Relaxed structures from a DFT study of TaCl5 adsorbed on bare Cu2O(111)

They can include metastable forms and reference structures, such as a clean host or a free molecule. Learned potentials proposed many of the starting structures, and made any amorphous part.

A slab (Cl5Cu64O32Ta), relaxed in r2SCAN+rVV10 with the first 48 atoms held:
102
Lattice="11.9648 0 0 -5.9824 10.3618 0 0 0 30" pbc="T T F"
O 3.5 1.739 5
O 9.482 1.739 5
O 0.509 6.92 5
O 6.491 6.92 5
Cu -1.04 2.603 5.627
Cu 4.942 2.603 5.627
Cu -4.031 7.784 5.627
Cu 1.951 7.784 5.627
Cu 3.378 0.077 5.687
Cu 9.361 0.077 5.687
Cu 2.124 2.662 5.716
Cu 8.107 2.662 5.716
Cu 0.387 5.258 5.687
Cu 6.369 5.258 5.687
Cu -0.867 7.843 5.716
Cu 5.116 7.843 5.716
O 0.505 3.472 6.111
O 6.487 3.472 6.111
O -2.486 8.653 6.111
O 3.496 8.653 6.111
Cu -2.011 4.684 6.224
Cu 3.971 4.684 6.224
Cu -5.002 9.865 6.224
Cu 0.98 9.865 6.224
O -0.15 0.395 7.472
O 5.833 0.395 7.472
O -3.141 5.576 7.472
O 2.841 5.576 7.472
Cu 0.05 3.676 7.914
Cu 6.032 3.676 7.914
Cu -2.941 8.857 7.914
Cu 3.041 8.857 7.914
Cu 1.334 1.229 8.211
Cu 4.325 1.218 8.158
Cu 7.316 1.229 8.211
Cu 10.307 1.218 8.158
Cu -1.658 6.41 8.211
Cu 1.334 6.399 8.158
Cu 4.325 6.41 8.211
Cu 7.316 6.399 8.158
Cu 2.772 3.872 8.253
Cu 8.754 3.872 8.253
Cu -0.219 9.053 8.253
Cu 5.763 9.053 8.253
O 2.842 2.11 8.836
O 8.824 2.11 8.836
O -0.149 7.291 8.836
O 5.833 7.291 8.836
O 5.73 3.752 9.749
O -0.249 3.976 9.722
O -3.21 8.957 9.755
O 2.728 8.98 9.752
Cu -4.707 9.896 10.33
Cu 4.233 9.906 10.336
Cu 5.736 2.022 10.438
Cu -0.227 2.25 10.41
Cu 4.237 4.627 10.439
Cu 7.246 4.621 10.44
Cu -1.74 4.762 10.503
Cu 1.259 4.764 10.464
Cu -3.231 7.261 10.52
Cu 2.788 7.274 10.497
Cu -1.729 9.797 10.522
Cu 1.245 9.849 10.47
Cu 2.588 1.927 10.625
Cu 8.977 2.036 10.652
Cu 5.769 7.163 10.658
Cu -0.176 7.385 10.662
O -0.235 0.47 10.896
O 5.734 0.34 11.213
O 2.795 5.539 11.171
O 8.689 5.535 11.212
O 2.43 1.805 12.441
Cu 7.312 2.825 12.371
O 9.018 1.999 12.483
Cu 5.736 5.063 12.503
O 5.711 6.924 12.48
O -0.164 7.545 12.49
Cu 5.802 9.87 12.529
Cu 4.058 2.664 12.578
Cu -1.53 3.123 12.799
Cu 1.146 3.056 12.818
Cu -0.131 5.745 12.834
Cu 2.389 0.018 12.897
Cu 9.072 0.199 12.88
Cu -1.836 8.21 12.863
Cu 1.446 8.309 12.917
Cu 6.411 0.342 12.98
Cu 3.038 5.132 12.984
Cu 8.296 5.117 12.99
Cu 7.183 7.901 12.98
Cu 4.301 7.988 12.962
O 5.655 3.308 13.277
O -0.166 4.083 13.48
O -3.361 8.759 13.642
O 2.96 8.937 13.658
Cl 7.595 4.605 14.983
Cl 3.846 5.042 15.03
Cl 6.728 1.086 15.05
Ta 5.392 3.111 15.172
Cl 3.573 1.771 15.587
Cl 5.841 3.562 17.379

A slab (Cl5Cu64O32Ta), relaxed in r2SCAN+rVV10 with the first 48 atoms held:
102
Lattice="11.9648 0 0 -5.9824 10.3618 0 0 0 30" pbc="T T F"
O 3.5 1.739 5
O 9.482 1.739 5
O 0.509 6.92 5
O 6.491 6.92 5
Cu -1.04 2.603 5.627
Cu 4.942 2.603 5.627
Cu -4.031 7.784 5.627
Cu 1.951 7.784 5.627
Cu 3.378 0.077 5.687
Cu 9.361 0.077 5.687
Cu 2.124 2.662 5.716
Cu 8.107 2.662 5.716
Cu 0.387 5.258 5.687
Cu 6.369 5.258 5.687
Cu -0.867 7.843 5.716
Cu 5.116 7.843 5.716
O 0.505 3.472 6.111
O 6.487 3.472 6.111
O -2.486 8.653 6.111
O 3.496 8.653 6.111
Cu -2.011 4.684 6.224
Cu 3.971 4.684 6.224
Cu -5.002 9.865 6.224
Cu 0.98 9.865 6.224
O -0.15 0.395 7.472
O 5.833 0.395 7.472
O -3.141 5.576 7.472
O 2.841 5.576 7.472
Cu 0.05 3.676 7.914
Cu 6.032 3.676 7.914
Cu -2.941 8.857 7.914
Cu 3.041 8.857 7.914
Cu 1.334 1.229 8.211
Cu 4.325 1.218 8.158
Cu 7.316 1.229 8.211
Cu 10.307 1.218 8.158
Cu -1.658 6.41 8.211
Cu 1.334 6.399 8.158
Cu 4.325 6.41 8.211
Cu 7.316 6.399 8.158
Cu 2.772 3.872 8.253
Cu 8.754 3.872 8.253
Cu -0.219 9.053 8.253
Cu 5.763 9.053 8.253
O 2.842 2.11 8.836
O 8.824 2.11 8.836
O -0.149 7.291 8.836
O 5.833 7.291 8.836
O 5.681 3.824 9.741
O -3.277 8.941 9.737
O 2.679 9.211 9.695
O -0.137 3.759 9.755
Cu 7.261 4.634 10.301
Cu 1.294 4.792 10.34
Cu 4.237 4.806 10.372
Cu -3.178 7.205 10.392
Cu 2.701 7.502 10.411
Cu 4.209 9.964 10.45
Cu -0.175 2.054 10.484
Cu 5.662 2.12 10.474
Cu -1.633 4.597 10.451
Cu -4.737 9.798 10.494
Cu -1.811 9.8 10.487
Cu 1.161 9.973 10.458
Cu 2.791 1.899 10.662
Cu 8.719 2.223 10.663
Cu -0.238 7.173 10.664
Cu 5.658 7.238 10.665
O 8.799 5.453 10.989
O 2.763 5.763 10.987
O 11.736 0.331 11.184
O 5.616 0.395 11.168
Cu 8.623 0.377 12.471
O 2.79 1.681 12.498
O 8.614 2.303 12.491
Cu 2.629 4.676 12.533
O -0.19 7.088 12.496
O 5.389 7.227 12.494
Cu 1.218 8.331 12.485
Cu 3.962 8.435 12.475
Cu 7.783 5.567 12.584
Cu -1.657 2.997 12.762
Cu 0.001 5.277 12.807
Cu -1.842 7.839 12.813
Cu -3.286 10.241 12.84
Cu 1.316 2.692 12.923
Cu 7.028 3.163 12.894
Cu 7.055 7.891 12.898
Cu 6.037 0.436 12.97
Cu 11.199 0.384 12.963
Cu 4.171 2.808 12.959
Cu 5.398 5.453 12.984
O -0.111 3.609 13.475
O -3.354 8.559 13.471
O 5.504 3.79 13.647
O 2.562 9.104 13.603
Cl 6.69 0.544 15.018
Cl 10.501 0.461 15.004
Ta 2.573 9.132 15.496
Cl 4.202 7.554 15.828
Cl 0.884 7.635 15.863
Cl 2.619 10.184 17.541

A slab (Cl5Cu64O32Ta), relaxed in r2SCAN+rVV10 with the first 48 atoms held:
102
Lattice="11.9648 0 0 -5.9824 10.3618 0 0 0 30" pbc="T T F"
O 3.5 1.739 5
O 9.482 1.739 5
O 0.509 6.92 5
O 6.491 6.92 5
Cu -1.04 2.603 5.627
Cu 4.942 2.603 5.627
Cu -4.031 7.784 5.627
Cu 1.951 7.784 5.627
Cu 3.378 0.077 5.687
Cu 9.361 0.077 5.687
Cu 2.124 2.662 5.716
Cu 8.107 2.662 5.716
Cu 0.387 5.258 5.687
Cu 6.369 5.258 5.687
Cu -0.867 7.843 5.716
Cu 5.116 7.843 5.716
O 0.505 3.472 6.111
O 6.487 3.472 6.111
O -2.486 8.653 6.111
O 3.496 8.653 6.111
Cu -2.011 4.684 6.224
Cu 3.971 4.684 6.224
Cu -5.002 9.865 6.224
Cu 0.98 9.865 6.224
O -0.15 0.395 7.472
O 5.833 0.395 7.472
O -3.141 5.576 7.472
O 2.841 5.576 7.472
Cu 0.05 3.676 7.914
Cu 6.032 3.676 7.914
Cu -2.941 8.857 7.914
Cu 3.041 8.857 7.914
Cu 1.334 1.229 8.211
Cu 4.325 1.218 8.158
Cu 7.316 1.229 8.211
Cu 10.307 1.218 8.158
Cu -1.658 6.41 8.211
Cu 1.334 6.399 8.158
Cu 4.325 6.41 8.211
Cu 7.316 6.399 8.158
Cu 2.772 3.872 8.253
Cu 8.754 3.872 8.253
Cu -0.219 9.053 8.253
Cu 5.763 9.053 8.253
O 2.842 2.11 8.836
O 8.824 2.11 8.836
O -0.149 7.291 8.836
O 5.833 7.291 8.836
O -0.153 3.792 9.743
O 5.649 3.852 9.727
O 2.672 9.028 9.721
O -3.284 9.088 9.725
Cu 7.232 4.673 10.282
Cu -3.209 7.334 10.343
Cu -1.646 4.674 10.402
Cu -0.148 2.073 10.461
Cu 5.628 2.141 10.469
Cu 1.342 4.63 10.481
Cu 4.145 4.665 10.48
Cu 1.235 9.898 10.536
Cu 4.122 9.874 10.536
Cu -4.748 9.986 10.451
Cu -1.804 9.97 10.453
Cu 2.672 7.373 10.596
Cu 2.718 2.066 10.698
Cu 8.711 2.18 10.659
Cu -0.247 7.313 10.664
Cu 5.628 7.309 10.661
O -3.189 5.558 10.881
O 5.717 0.41 11.169
O 11.628 0.35 11.158
O 2.729 5.635 11.229
Cu 2.564 0.522 12.481
O 8.643 2.333 12.488
Cu 1.384 2.844 12.452
Cu 3.979 2.966 12.482
Cu 7.869 5.751 12.523
O -0.37 7.304 12.496
O 5.487 7.346 12.503
Cu 8.601 0.514 12.746
Cu -1.658 3.069 12.688
Cu -0.221 5.489 12.692
Cu -1.953 8.206 12.704
Cu 1.163 8.284 12.744
Cu 4.97 0.755 12.82
Cu 7.063 3.23 12.759
Cu 7.113 8.164 12.765
Cu 3.963 8.323 12.773
Cu 0.154 0.7 12.922
Cu 5.502 5.548 12.862
Cu 2.639 4.956 12.971
O -0.085 3.771 13.156
O -3.407 9.123 13.181
O 5.462 3.82 13.291
O 2.546 9.213 13.409
O 3.934 1.317 14.231
Cl 0.804 1.062 14.927
Cl 2.625 4.159 14.966
Ta 3.258 1.702 15.891
Cl -2.558 9.956 16.714
Cl 5.173 2.557 16.751
Cl 1.863 2.493 17.6
